Relaxed surfaces of TlInF6 (R-3)

Miller indices refer to the conventional cell with roughly a = 5.2 Å, c = 14.8 Å. A slab's termination, or an adsorbate's site, needn't be the most stable one. Unless it was free, the lattice is the bulk crystal's, which may come from another functional.

A (01-12) slab (36 F, 6 In and 6 Tl atoms), relaxed in r2SCAN+rVV10:
48
Lattice="5.8534 0 0 0 10.2787 0 0 0 25.8137" pbc="T T F"
F 1.534 3.755 7.713
F 4.191 9.065 7.75
F 4.298 1.509 8.211
F 1.426 1.094 8.325
F 1.961 6.304 8.305
F 4.879 6.636 8.474
In 2.713 2.584 9.03
Tl 0.307 5.023 9.032
Tl 5.585 10.222 9.013
F 4.173 4.078 9.104
In 3.19 7.758 9.069
F 1.371 8.777 9.163
F 1.236 3.461 10.217
F 4.217 9.12 10.302
F 3.384 1.793 10.83
F 0.399 0.698 10.927
F 3.09 6.806 10.907
F 0.294 5.978 10.986
F 5.391 3.494 12.253
F 2.509 4.372 12.344
F 2.478 9.472 12.343
F 5.586 8.465 12.491
Tl 3.606 7.703 12.843
In 0.653 0 12.871
Tl 3.552 2.576 12.898
In 0.653 5.139 12.871
F 1.573 1.813 13.25
F 4.681 0.807 13.399
F 4.65 5.906 13.397
F 1.767 6.784 13.488
F 4.069 3.473 14.834
F 1.011 4.301 14.755
F 0.906 9.581 14.814
F 3.774 8.486 14.911
F 2.941 1.158 15.439
F 0.069 6.817 15.525
F 5.788 1.502 16.579
F 2.985 6.2 16.637
Tl 1.574 0.056 16.728
In 3.968 2.521 16.672
Tl 0.998 5.255 16.71
In 4.446 7.694 16.711
F 2.28 3.643 17.267
F 5.197 3.974 17.436
F 5.733 9.185 17.416
F 2.86 8.77 17.53
F 2.967 1.213 17.992
F 5.625 6.523 18.028

A (0001) slab (36 F, 6 In and 6 Tl atoms), relaxed in r2SCAN+rVV10:
48
Lattice="5.1394 0 0 0 8.9016 0 0 0 29.5366" pbc="T T F"
F 3.726 0.644 8.485
F 4.586 3.581 8.476
F 2.055 4.342 8.506
F 1.148 1.368 8.759
F 1.372 7.289 8.781
F 4.068 6.823 8.994
Tl 2.911 2.492 9.274
Tl 0.411 5.369 9.387
In 0.074 8.669 9.622
F 4.339 1.598 10.839
F 1.673 3.097 10.97
F 4.312 4.398 10.971
F 1.682 8.886 11.019
F 1.641 5.939 11.14
F 4.38 7.744 11.315
In 0.021 2.983 12.243
In 2.543 7.439 12.248
F 0.814 1.475 13.378
F 3.439 2.991 13.393
F 0.802 4.392 13.533
F 3.391 5.973 13.472
F 0.934 7.378 13.575
F 3.351 8.865 13.551
Tl 0 0 14.768
Tl 2.57 4.451 14.768
F 1.788 0.037 15.986
F 4.205 1.524 15.962
F 4.337 4.51 16.004
F 1.748 2.929 16.064
F 1.701 5.91 16.144
F 4.326 7.426 16.159
In 2.596 1.463 17.289
In 5.119 5.918 17.293
F 0.76 1.158 18.222
F 3.498 2.962 18.397
F 3.458 0.015 18.518
F 0.827 4.503 18.565
F 3.467 5.804 18.567
F 0.8 7.304 18.698
In 5.065 0.233 19.914
Tl 4.729 3.533 20.15
Tl 2.229 6.41 20.263
F 1.072 2.078 20.542
F 3.767 1.612 20.755
F 3.991 7.534 20.778
F 3.084 4.56 21.031
F 0.553 5.321 21.061
F 1.413 8.258 21.052

A (01-12) slab (60 F, 10 In and 10 Tl atoms), relaxed in r2SCAN+rVV10 with the first 28 atoms held:
80
Lattice="5.8534 0 0 0 10.2787 0 0 0 33.4868" pbc="T T F"
F 4.728 0.833 13.531
F 1.73 1.671 13.534
F 4.728 5.972 13.531
F 1.73 6.81 13.534
F 0.999 4.301 14.777
F 0.999 9.441 14.777
F 3.939 3.408 14.873
F 3.939 8.547 14.873
F 3.208 0.899 16.116
F 0.21 1.737 16.119
F 3.208 6.038 16.116
F 0.21 6.876 16.119
Tl 1.341 0 16.743
In 4.268 2.57 16.743
Tl 1.341 5.139 16.743
In 4.268 7.709 16.743
F 2.472 3.402 17.368
F 5.328 4.241 17.37
F 2.472 8.542 17.368
F 5.328 9.38 17.37
F 4.596 1.732 18.614
F 4.596 6.871 18.614
F 1.683 0.838 18.71
F 1.683 5.977 18.71
F 0.951 3.468 19.953
F 3.807 4.307 19.956
F 0.951 8.608 19.953
F 3.807 9.446 19.956
F 1.549 3.804 7.738
F 4.221 9.109 7.79
F 4.32 1.56 8.247
F 1.979 6.356 8.347
F 1.441 1.136 8.373
F 4.887 6.678 8.513
In 2.73 2.634 9.054
Tl 0.323 5.074 9.058
In 3.204 7.816 9.113
Tl 5.602 10.278 9.076
F 4.192 4.118 9.157
F 1.372 8.818 9.213
F 1.255 3.507 10.241
F 4.193 9.213 10.325
F 3.375 1.809 10.856
F 3.128 6.833 10.939
F 0.396 0.777 11.005
F 0.287 5.985 11.029
F 5.45 3.47 12.318
F 2.462 9.446 12.31
F 2.538 4.375 12.383
F 5.558 8.5 12.431
Tl 3.585 2.565 12.911
In 0.674 5.146 12.904
Tl 3.601 7.701 12.898
In 0.661 10.269 12.916
Tl 4.95 2.574 20.576
In 2.02 5.149 20.57
Tl 4.934 7.717 20.589
In 2.008 10.272 20.582
F 0.144 0.764 21.104
F 2.977 6.918 21.056
F 3.085 1.669 21.169
F 0.22 5.972 21.177
F 2.285 4.363 22.482
F 5.407 8.585 22.547
F 2.395 9.433 22.457
F 5.16 3.331 22.63
F 1.426 1.632 23.246
F 4.343 6.205 23.161
F 4.343 1.022 24.33
F 1.309 6.6 24.273
Tl 2.359 0.066 24.429
In 5.805 2.506 24.433
Tl 2.934 5.14 24.411
In 5.331 7.602 24.374
F 3.648 8.74 24.973
F 1.24 4.004 25.114
F 0.703 9.062 25.14
F 4.215 3.579 25.24
F 1.133 1.335 25.749
F 4.314 6.309 25.697
